Relaxed structures from a DFT study of interstitial H near the interface of Al2O3 on Si(001)

They can include metastable forms and reference structures, such as a clean host or a free molecule. Learned potentials proposed many of the starting structures, and made any amorphous part.

A periodic cell (Al54H5O93Si104, charge +1), relaxed in r2SCAN:
256
Lattice="10.8885 0 0 0 10.8885 0 0.0498 0.3116 31.9149" pbc="T T T"
O 1.437 4.216 0.053
O 4.068 7.041 0.074
Si 5.144 5.881 0.536
Si 6.012 10.404 0.49
Si 8.417 2.547 0.624
Si 0.249 5.282 0.562
Si 7.752 8.744 0.631
Si 10.738 0.401 0.721
Si 2.562 3.169 0.701
Si 3.082 8.214 0.684
Si 6.851 1.319 1.833
Si 1.411 6.951 1.809
Si 6.829 6.952 1.84
Si 9.595 4.148 1.921
Si 9.511 9.663 1.886
Si 1.456 1.532 1.986
Si 4.118 4.317 1.98
Si 4.324 9.646 1.993
Si 2.865 0.127 3.243
Si 5.523 2.828 3.164
Si 8.217 5.576 3.182
Si 0.056 8.293 3.182
Si 8.228 0.129 3.337
Si 2.731 5.646 3.313
Si 0.037 2.835 3.356
Si 5.561 8.248 3.373
Si 4.172 1.516 4.608
Si 6.867 4.202 4.557
Si 9.578 6.942 4.574
Si 1.431 9.657 4.561
Si 9.576 1.484 4.695
Si 1.409 4.241 4.659
Si 4.124 6.945 4.68
Si 6.897 9.634 4.7
Si 0.084 0.109 5.974
Si 5.508 0.143 5.997
Si 2.79 2.86 5.977
Si 8.204 2.876 5.991
Si 5.504 5.548 5.961
Si 0.038 5.6 5.986
Si 2.763 8.321 5.989
Si 8.262 8.276 6.015
Si 1.424 1.488 7.339
Si 4.147 4.214 7.337
Si 9.572 4.233 7.349
Si 6.86 6.915 7.34
Si 6.862 1.507 7.365
Si 1.412 6.955 7.353
Si 4.125 9.672 7.35
Si 9.62 9.655 7.352
Si 2.767 0.13 8.716
Si 8.248 0.134 8.699
Si 0.045 2.85 8.695
Si 5.49 2.871 8.709
Si 2.789 5.579 8.691
Si 8.219 5.58 8.72
Si 0.067 8.313 8.722
Si 5.495 8.294 8.693
Si 4.129 1.501 10.046
Si 1.411 4.221 10.039
Si 6.875 9.657 10.046
Si 9.581 1.496 10.096
Si 6.859 4.219 10.077
Si 4.145 6.93 10.075
Si 9.576 6.972 10.061
Si 1.405 9.667 10.103
Si 5.529 0.167 11.374
Si 2.751 2.839 11.395
Si 8.186 2.846 11.45
Si 0.052 5.603 11.38
Si 5.543 5.601 11.45
Si 2.769 8.283 11.43
Si 8.217 8.311 11.447
Si 0.037 0.129 11.485
Si 4.165 4.169 12.703
Si 9.545 4.283 12.72
Si 4.187 9.678 12.682
Si 1.408 1.512 12.819
Si 6.836 1.473 12.847
Si 1.385 6.925 12.793
Si 6.907 6.958 12.864
Si 9.524 9.673 12.861
Si 2.825 5.512 14.019
Si 10.845 2.934 14.07
Si 5.529 8.412 14.112
Si 2.856 10.981 14.07
Si 5.452 2.852 14.174
Si 8.275 5.564 14.239
Si 10.876 8.266 14.178
Si 8.154 11.026 14.29
Si 4.146 6.968 15.273
Si 1.441 4.189 15.376
Si 1.432 9.668 15.378
Si 9.498 1.654 15.537
Si 6.825 4.191 15.544
Si 4.098 1.466 15.566
Si 9.592 6.937 15.701
Si 6.763 9.673 15.73
Si 0.462 0.602 16.425
Si 2.159 2.282 16.578
Si 2.665 8.133 16.627
Si 5.681 5.895 16.656
Si 0.513 5.802 16.77
Si 7.961 8.091 17.046
Si 5.585 0.424 17.1
Si 7.948 2.728 17.052
O 1.571 7.011 17.186
O 6.842 6.891 17.321
O 6.956 1.382 17.52
H 4.881 5.348 17.769
O 3.588 8.728 17.801
H 0.154 0.32 17.857
O 2.195 2.356 18.244
O 0.416 5.035 18.219
O 8.497 8.751 18.418
O 8.271 3.349 18.487
O 5.187 0.374 18.743
Al 1.071 3.628 19.246
Al 1.603 0.853 19.281
O 1.502 10.027 19.289
Al 7.012 0.898 19.411
Al 3.723 8.282 19.459
O 8.774 0.621 19.607
O 2.513 4.681 19.576
O 5.428 7.635 19.597
O 0.34 2.059 19.69
Al 1.166 6.053 19.748
O 5.44 4.7 19.834
O 7.924 5.629 19.863
Al 8.639 9.652 19.94
Al 6.262 6.176 20.009
O 2.249 7.479 20.018
Al 7.608 3.793 20.144
O 10.691 7.209 20.101
O 6.573 2.3 20.33
Al 4.428 0.21 20.422
Al 0.853 8.783 20.357
O 6.901 10.187 20.351
O 2.882 1.05 20.513
Al 9.822 1.619 20.627
Al 3.911 4.433 20.561
O 0.31 4.676 20.596
Al 9.116 6.653 20.702
O 4.278 9.404 20.718
O 10.166 9.636 20.81
Al 6.021 8.718 20.977
O 8.073 8.124 21.096
O 9.063 3.153 21.171
O 4.124 3.045 21.627
O 6.106 6.633 21.775
O 5.204 0.744 21.941
O 10.599 0.944 22.05
O 3.405 5.499 22
Al 2.817 1.9 22.063
Al 5.839 2.513 22.063
O 6.92 4.07 22.06
Al 10.418 4.444 22.139
O 1.369 9.219 22.117
O 9.079 5.712 22.24
O 1.529 3.103 22.413
Al 10.638 10.048 22.517
Al 4.646 6.483 22.733
O 6.212 9.143 22.752
O 7.347 1.684 22.928
Al 8.2 8.464 22.892
Al 6.658 10.941 22.902
Al 8.313 3.13 22.976
Al 2.166 4.651 22.967
O 0.71 5.605 23.06
Al 7.214 5.596 23.085
O 9.987 8.321 23.188
O 2.178 0.885 23.341
O 3.976 7.975 23.26
O 8.342 10.236 23.264
Al 2.417 8.766 23.405
Al 0.422 1.822 23.506
O 10.058 3.184 23.458
Al 10.888 6.994 23.929
O 5.269 2.76 23.968
O 5.479 5.603 23.983
O 7.657 7.164 23.967
O 7.924 4.364 24.314
Al 4.975 9.186 24.272
O 10.748 10.834 24.255
O 2.97 4.179 24.457
O 5.724 10.838 24.508
O 1.454 7.832 24.571
Al 4.744 4.24 24.698
O 3.182 9.741 24.749
Al 9.126 10.523 24.842
Al 2.146 0.441 25.084
Al 5.087 1.445 25.081
O 1.035 2.055 25.314
O 10.239 6.153 25.349
Al 8.838 5.082 25.587
Al 7.392 7.711 25.64
O 3.455 1.58 25.695
O 5.7 8.304 25.651
O 8.542 9.086 25.717
Al 2.324 3.144 25.835
O 8.566 0.662 26.207
Al 2.001 8.461 26.174
O 1.431 10.235 26.448
O 4.503 4.388 26.484
O 7.724 6.141 26.468
O 5.891 2.064 26.558
O 1.829 4.888 26.641
O 9.825 4.229 26.817
O 3.461 7.46 26.757
Al 0.257 5.757 26.884
Al 3.392 5.733 27.046
Al 7.356 1.415 27.199
O 0.779 7.522 27.164
Al 5.18 8.151 27.418
Al 8.217 9.792 27.369
Al 4.719 2.894 27.649
O 2.771 2.9 27.71
O 7.22 8.338 27.69
Al 0.412 10.917 27.727
Al 9.642 3.01 28.014
O 9.936 9.791 27.957
Al 7.589 6.646 28.183
O 7.051 10.924 28.224
O 7.939 2.683 28.261
O 5.647 6.585 28.303
O 10.609 1.572 28.369
Al 10.647 8.206 28.445
O 4.661 9.462 28.38
O 9.389 7.022 28.595
O 0.408 5.198 28.672
O 4.465 1.388 28.777
Al 1.881 4.232 28.753
O 3.267 5.343 28.837
Al 2.742 1.578 28.944
O 1.797 11.002 28.932
O 5.523 3.834 28.96
Al 5.459 10.772 29.124
O 8.005 5.234 29.271
Al 4.927 5.468 29.441
Al 7.16 3.724 29.537
Al 9.805 5.597 29.634
O 1.656 2.746 29.841
O 9.923 3.487 29.81
O 0.613 8.595 29.837
Al 0.076 1.991 30.2
H 9.089 3.353 30.388
Al 1.471 9.932 30.352
O 5.72 10.933 30.838
O 5.578 5.501 31.03
O 0.473 0.407 31.066
O 7.798 3.226 31.08
O 10.294 6.03 31.213
H 8.217 8.683 31.157
O 2.701 9.569 31.448
H 3.404 2.847 31.521
O 9.819 1.939 31.91

A periodic cell (Al54H5O93Si104, charge +1), relaxed in r2SCAN:
256
Lattice="10.8885 0 0 0 10.8885 0 0.0498 0.3116 31.9149" pbc="T T T"
O 3.941 7.143 0.095
O 1.228 4.087 0.152
O 9.734 1.878 0.322
H 10.341 2.643 0.429
Si 5.019 5.972 0.528
Si 5.927 10.424 0.505
Si 0.13 5.288 0.58
Si 10.704 0.437 0.744
Si 8.116 2.716 0.719
Si 2.941 8.28 0.748
Si 7.666 8.774 0.657
Si 2.473 3.156 0.767
Si 1.306 6.956 1.837
Si 6.708 1.333 1.906
Si 6.71 7.008 1.871
Si 9.424 9.713 1.891
Si 9.425 4.267 1.997
Si 4.02 4.378 1.982
Si 4.236 9.687 2.029
Si 1.397 1.536 2.067
Si 5.399 2.873 3.2
Si 10.85 8.328 3.196
Si 2.796 0.142 3.314
Si 2.638 5.676 3.342
Si 8.082 5.672 3.262
Si 8.141 0.166 3.366
Si 10.806 2.882 3.37
Si 5.467 8.295 3.411
Si 6.763 4.233 4.595
Si 9.488 7.005 4.62
Si 1.346 9.669 4.595
Si 9.489 1.518 4.723
Si 4.08 1.56 4.662
Si 1.315 4.267 4.677
Si 4.036 6.974 4.707
Si 6.819 9.667 4.733
Si 10.893 0.138 5.995
Si 5.435 0.181 6.027
Si 2.692 2.895 6.014
Si 8.119 2.908 6.017
Si 5.413 5.579 5.995
Si 10.843 5.634 6.006
Si 2.682 8.342 6.023
Si 8.177 8.321 6.062
Si 1.346 1.508 7.368
Si 6.793 1.534 7.396
Si 4.064 4.24 7.367
Si 9.498 4.259 7.369
Si 6.785 6.937 7.369
Si 1.338 6.973 7.381
Si 4.056 9.695 7.371
Si 9.549 9.69 7.385
Si 2.701 0.151 8.736
Si 8.182 0.163 8.73
Si 5.42 2.897 8.731
Si 10.861 2.874 8.716
Si 2.717 5.601 8.721
Si 8.152 5.603 8.741
Si 5.426 8.318 8.717
Si 10.889 8.337 8.744
Si 4.071 1.516 10.063
Si 9.524 1.515 10.122
Si 1.349 4.234 10.062
Si 6.8 4.235 10.095
Si 4.086 6.946 10.096
Si 9.517 6.988 10.078
Si 1.349 9.681 10.121
Si 6.817 9.673 10.067
Si 5.475 0.183 11.388
Si 2.697 2.851 11.409
Si 10.883 5.62 11.397
Si 2.715 8.298 11.447
Si 10.876 0.143 11.501
Si 8.131 2.863 11.468
Si 5.492 5.617 11.466
Si 8.165 8.325 11.463
Si 4.123 4.174 12.71
Si 9.498 4.292 12.734
Si 4.143 9.686 12.693
Si 1.368 1.516 12.833
Si 1.339 6.933 12.806
Si 6.793 1.48 12.859
Si 6.865 6.965 12.878
Si 9.484 9.677 12.874
Si 2.786 5.518 14.021
Si 10.811 2.942 14.074
Si 5.492 8.422 14.118
Si 2.818 10.983 14.083
Si 5.412 2.858 14.182
Si 10.84 8.272 14.195
Si 8.119 0.142 14.295
Si 8.234 5.569 14.254
Si 4.114 6.969 15.269
Si 1.417 4.185 15.377
Si 1.401 9.668 15.397
Si 9.474 1.653 15.531
Si 4.081 1.456 15.571
Si 6.787 4.188 15.553
Si 9.571 6.927 15.712
Si 6.742 9.665 15.731
Si 0.432 0.605 16.438
Si 2.144 2.274 16.572
Si 2.646 8.131 16.635
Si 5.647 5.898 16.656
Si 0.501 5.793 16.78
Si 7.937 2.724 17.04
Si 7.946 8.081 17.045
Si 5.586 0.415 17.101
O 1.552 7.008 17.198
O 6.824 6.88 17.315
O 6.958 1.373 17.511
H 4.832 5.372 17.769
O 3.601 8.715 17.788
H 0.123 0.328 17.869
O 2.215 2.342 18.234
O 0.433 5.01 18.219
O 8.497 8.743 18.408
O 8.286 3.344 18.466
O 5.212 0.342 18.742
Al 1.109 3.611 19.246
Al 1.64 0.837 19.279
O 1.536 10.013 19.262
Al 7.044 0.876 19.402
Al 3.765 8.268 19.446
O 2.56 4.667 19.543
O 8.807 0.603 19.591
O 5.47 7.63 19.566
O 0.38 2.042 19.696
Al 1.213 6.039 19.729
O 5.493 4.686 19.802
O 7.97 5.621 19.832
Al 8.675 9.636 19.935
Al 6.308 6.17 19.968
O 2.293 7.463 20
Al 7.637 3.783 20.129
O 10.734 7.194 20.069
O 6.607 2.281 20.312
Al 0.895 8.767 20.336
O 6.936 10.173 20.356
Al 4.469 11.069 20.423
O 2.929 1.031 20.492
Al 3.961 4.417 20.531
Al 9.853 1.598 20.619
O 0.373 4.665 20.595
Al 9.161 6.638 20.674
O 4.315 9.376 20.719
O 10.213 9.623 20.79
Al 6.062 8.686 20.973
O 9.102 3.14 21.142
O 8.127 8.109 21.075
O 4.179 3.03 21.594
O 6.153 6.632 21.734
O 5.242 0.726 21.936
O 10.625 0.924 22.046
Al 2.878 1.885 22.039
Al 5.888 2.493 22.045
O 6.967 4.055 22.032
O 3.457 5.481 21.97
Al 10.47 4.447 22.131
O 1.42 9.189 22.093
O 9.125 5.697 22.208
O 1.597 3.09 22.398
Al 10.693 10.024 22.502
Al 4.703 6.458 22.703
O 6.268 9.121 22.738
O 7.407 1.661 22.889
Al 8.369 3.11 22.944
Al 8.261 8.438 22.871
Al 6.719 10.917 22.877
Al 2.225 4.641 22.952
O 0.767 5.595 23.055
Al 7.275 5.574 23.059
O 4.036 7.942 23.245
O 10.047 8.293 23.166
O 8.407 10.21 23.234
O 2.209 0.851 23.282
O 10.117 3.175 23.424
Al 2.484 8.746 23.377
Al 0.485 1.818 23.47
O 5.335 2.741 23.934
O 5.547 5.579 23.943
Al 0.072 6.989 23.931
O 7.712 7.136 23.936
O 10.82 10.78 24.249
O 7.997 4.346 24.282
Al 5.041 9.165 24.253
O 3.042 4.174 24.44
O 5.806 10.813 24.488
O 1.525 7.825 24.562
Al 4.822 4.22 24.674
O 3.261 9.738 24.689
Al 9.19 10.467 24.816
Al 2.2 0.407 25.023
Al 5.143 1.416 25.039
O 1.093 2.036 25.258
O 10.312 6.161 25.351
O 3.504 1.541 25.607
Al 8.916 5.071 25.556
Al 7.452 7.669 25.615
O 5.771 8.288 25.636
O 8.612 9.028 25.685
Al 2.396 3.101 25.787
O 8.603 0.586 26.175
Al 2.076 8.426 26.173
O 7.772 6.098 26.428
O 1.544 10.207 26.428
O 5.94 2.021 26.519
O 4.613 4.376 26.454
O 1.903 4.865 26.647
O 3.541 7.436 26.726
O 9.895 4.238 26.798
Al 0.31 5.761 26.914
Al 3.496 5.71 27.014
Al 7.395 1.348 27.156
O 0.868 7.524 27.189
Al 8.282 9.747 27.335
Al 5.265 8.115 27.408
O 2.883 2.853 27.624
Al 4.83 2.894 27.637
O 7.306 8.289 27.68
Al 0.468 10.859 27.653
O 10.001 9.737 27.922
Al 9.679 2.988 27.954
O 10.71 1.557 28.158
O 7.99 2.616 28.185
Al 7.673 6.581 28.154
O 7.108 10.873 28.212
O 5.727 6.542 28.262
O 4.726 9.414 28.379
O 9.49 6.886 28.522
Al 10.687 8.143 28.47
Al 1.98 4.221 28.635
O 4.545 1.348 28.734
O 0.534 5.21 28.681
O 3.385 5.291 28.788
Al 2.829 1.538 28.863
O 5.65 3.789 28.962
O 1.783 11.015 28.963
Al 5.517 10.734 29.11
O 8.037 5.183 29.265
Al 5.041 5.415 29.41
Al 7.322 3.617 29.533
Al 9.862 5.392 29.608
O 9.976 3.415 29.688
O 1.794 2.746 29.75
Al 0.188 2.045 29.9
O 0.544 8.632 29.902
Al 1.336 10.014 30.393
O 5.673 10.908 30.843
O 0.274 0.573 31.01
O 5.495 5.609 31.045
O 7.531 3.176 31.18
O 10.248 5.99 31.182
H 8.126 8.702 31.187
H 3.293 2.823 31.587
O 2.466 9.71 31.614

A periodic cell (Al54H5O93Si104, charge -1), relaxed in r2SCAN:
256
Lattice="10.8885 0 0 0 10.8885 0 0.0498 0.3116 31.9149" pbc="T T T"
O 1.479 4.247 0.034
O 4.053 7.064 0.16
Si 0.232 5.264 0.517
Si 5.989 10.442 0.496
Si 10.75 0.504 0.615
Si 5.141 5.893 0.552
Si 7.776 3.067 0.677
Si 2.581 3.189 0.711
Si 3.052 8.232 0.721
Si 7.739 8.793 0.652
H 6.808 4.19 0.971
Si 1.357 6.962 1.797
Si 6.833 6.976 1.844
Si 9.51 9.77 1.845
Si 6.775 1.366 1.885
Si 9.565 4.111 1.851
Si 1.479 1.522 1.964
Si 4.104 4.346 2.01
Si 4.308 9.673 2.008
Si 0.013 8.344 3.149
Si 5.446 2.824 3.224
Si 8.25 5.592 3.157
Si 2.865 0.156 3.263
Si 8.203 0.173 3.318
Si 0.027 2.836 3.295
Si 2.69 5.673 3.307
Si 5.555 8.271 3.368
Si 6.858 4.228 4.529
Si 1.412 9.676 4.545
Si 1.367 4.25 4.633
Si 9.557 6.982 4.563
Si 4.123 1.538 4.67
Si 9.567 1.514 4.671
Si 4.104 6.968 4.665
Si 6.884 9.671 4.69
Si 5.491 5.567 5.94
Si 0.064 0.132 5.956
Si 5.494 0.163 6.008
Si 2.736 2.89 5.993
Si 8.193 2.904 5.969
Si 0.018 5.628 5.966
Si 2.747 8.344 5.977
Si 8.239 8.306 6.007
Si 1.389 1.506 7.344
Si 4.13 4.237 7.323
Si 9.555 4.259 7.334
Si 6.84 6.936 7.326
Si 1.401 6.97 7.337
Si 4.109 9.687 7.347
Si 9.606 9.678 7.34
Si 6.858 1.531 7.355
Si 2.75 0.149 8.708
Si 8.239 0.155 8.691
Si 0.018 2.873 8.691
Si 5.478 2.892 8.694
Si 2.779 5.6 8.681
Si 8.203 5.601 8.706
Si 0.056 8.331 8.706
Si 5.48 8.31 8.687
Si 4.12 1.517 10.032
Si 1.401 4.237 10.027
Si 9.566 6.988 10.046
Si 6.866 9.673 10.034
Si 9.566 1.513 10.093
Si 6.847 4.237 10.064
Si 4.134 6.945 10.069
Si 1.394 9.68 10.091
Si 5.52 0.182 11.361
Si 2.743 2.853 11.382
Si 8.171 2.863 11.441
Si 0.042 5.619 11.366
Si 5.535 5.614 11.441
Si 2.76 8.298 11.42
Si 8.21 8.325 11.434
Si 0.028 0.144 11.474
Si 4.161 4.178 12.691
Si 9.539 4.294 12.707
Si 4.183 9.691 12.671
Si 1.405 1.522 12.806
Si 6.827 1.485 12.837
Si 1.379 6.936 12.78
Si 6.904 6.969 12.851
Si 9.52 9.683 12.851
Si 2.821 5.52 14.004
Si 10.842 2.943 14.055
Si 5.528 8.424 14.099
Si 2.853 10.992 14.059
Si 5.445 2.861 14.166
Si 8.271 5.572 14.227
Si 10.875 8.277 14.167
Si 8.148 0.148 14.276
Si 4.147 6.974 15.255
Si 1.443 4.191 15.361
Si 1.434 9.677 15.37
Si 9.497 1.659 15.52
Si 6.823 4.194 15.536
Si 4.099 1.47 15.559
Si 9.597 6.94 15.685
Si 6.764 9.68 15.718
Si 0.457 0.607 16.416
Si 2.16 2.283 16.569
Si 5.681 5.903 16.641
Si 2.673 8.14 16.613
Si 0.52 5.805 16.752
Si 7.952 2.727 17.04
Si 7.971 8.094 17.026
Si 5.589 0.427 17.095
O 1.574 7.018 17.163
O 6.848 6.898 17.291
O 6.963 1.381 17.509
H 0.143 0.32 17.844
H 4.88 5.365 17.758
O 3.605 8.72 17.787
O 2.209 2.355 18.233
O 0.439 5.033 18.196
O 8.523 8.746 18.392
O 8.291 3.35 18.468
O 5.19 0.372 18.732
Al 1.074 3.626 19.241
Al 1.623 0.852 19.278
O 1.518 10.027 19.263
Al 7.028 0.881 19.405
Al 3.752 8.266 19.444
O 8.79 0.608 19.593
O 2.518 4.67 19.577
O 5.453 7.62 19.58
O 0.35 2.051 19.667
Al 1.179 6.049 19.737
O 5.441 4.698 19.81
O 7.941 5.617 19.848
Al 8.658 9.632 19.927
Al 6.278 6.16 20.014
O 2.268 7.472 19.989
Al 7.64 3.779 20.14
O 10.71 7.209 20.077
O 6.591 2.294 20.307
Al 0.877 8.782 20.341
O 6.917 10.156 20.305
Al 4.444 0.199 20.42
O 2.9 1.045 20.506
Al 9.84 1.6 20.618
Al 3.925 4.425 20.559
O 0.291 4.682 20.561
Al 9.143 6.63 20.695
O 4.297 9.39 20.701
O 10.191 9.63 20.787
Al 6.043 8.7 20.971
O 9.084 3.132 21.148
O 8.103 8.107 21.079
O 4.153 3.031 21.612
O 6.124 6.628 21.765
O 5.248 0.724 21.918
O 10.632 0.93 22.027
O 6.946 4.057 22.04
O 3.431 5.498 21.981
Al 2.823 1.915 22.05
Al 5.868 2.495 22.06
Al 10.466 4.433 22.137
O 1.402 9.215 22.092
O 9.107 5.685 22.221
O 1.536 3.125 22.343
Al 10.662 10.033 22.503
Al 4.675 6.463 22.739
O 6.243 9.135 22.732
O 7.394 1.665 22.886
Al 8.229 8.44 22.886
Al 6.694 10.927 22.906
Al 8.348 3.117 22.96
Al 2.199 4.645 22.958
O 0.747 5.608 23.038
Al 7.246 5.572 23.093
O 4.006 7.96 23.248
O 10.021 8.299 23.158
O 8.381 10.214 23.238
O 2.191 0.899 23.32
O 10.091 3.166 23.431
Al 2.455 8.776 23.392
Al 0.443 1.8 23.505
Al 0.042 6.992 23.937
O 7.674 7.144 23.949
O 5.322 2.718 23.952
O 5.51 5.558 23.964
O 10.775 10.818 24.226
O 7.974 4.342 24.295
Al 5.006 9.175 24.271
O 3.024 4.099 24.387
O 5.766 10.824 24.494
O 1.492 7.848 24.552
Al 4.776 4.193 24.693
O 3.236 9.772 24.691
Al 9.164 10.474 24.83
Al 2.168 0.447 25.081
Al 5.096 1.415 25.084
O 1.062 2.062 25.275
O 10.266 6.158 25.332
Al 8.897 5.052 25.584
Al 7.427 7.671 25.649
O 5.734 8.28 25.631
O 3.467 1.575 25.689
O 8.586 9.036 25.685
Al 2.333 3.171 25.844
O 8.574 0.598 26.162
Al 2.018 8.433 26.188
O 7.74 6.08 26.432
O 1.458 10.213 26.414
O 4.506 4.337 26.462
O 1.878 4.933 26.472
O 5.894 2.01 26.55
O 3.491 7.436 26.744
O 9.926 4.214 26.774
Al 0.314 5.73 26.887
Al 3.402 5.698 27.049
O 0.813 7.51 27.14
Al 7.38 1.367 27.157
Al 5.206 8.106 27.405
Al 8.258 9.75 27.357
O 2.737 2.904 27.723
Al 4.739 2.86 27.666
O 7.282 8.279 27.654
Al 0.449 10.843 27.758
O 9.965 9.706 27.948
Al 9.735 2.954 27.954
O 8.009 2.668 28.097
O 5.678 6.543 28.246
Al 7.638 6.577 28.163
O 7.08 10.89 28.206
O 10.67 1.506 28.311
O 4.717 9.435 28.35
O 9.464 6.866 28.499
Al 10.672 8.109 28.459
O 0.573 5.241 28.653
O 4.444 1.359 28.756
O 3.345 5.27 28.826
Al 2.709 1.538 28.94
O 5.637 3.779 28.913
Al 1.933 4.189 28.922
O 1.859 10.908 28.906
Al 5.471 10.761 29.116
O 7.971 5.226 29.296
Al 5.034 5.392 29.401
Al 7.329 3.613 29.478
O 9.946 3.534 29.607
Al 9.845 5.391 29.594
O 0.649 8.534 29.83
O 1.68 2.683 29.904
Al 10.858 2.112 30.247
Al 1.46 9.901 30.357
O 5.691 10.912 30.837
O 0.452 0.341 31.005
O 7.569 3.003 31.04
O 5.512 5.562 31.022
O 10.318 5.998 31.143
H 8.183 8.723 31.173
H 3.463 2.893 31.548
O 2.699 9.562 31.459
O 10.075 2.126 31.868
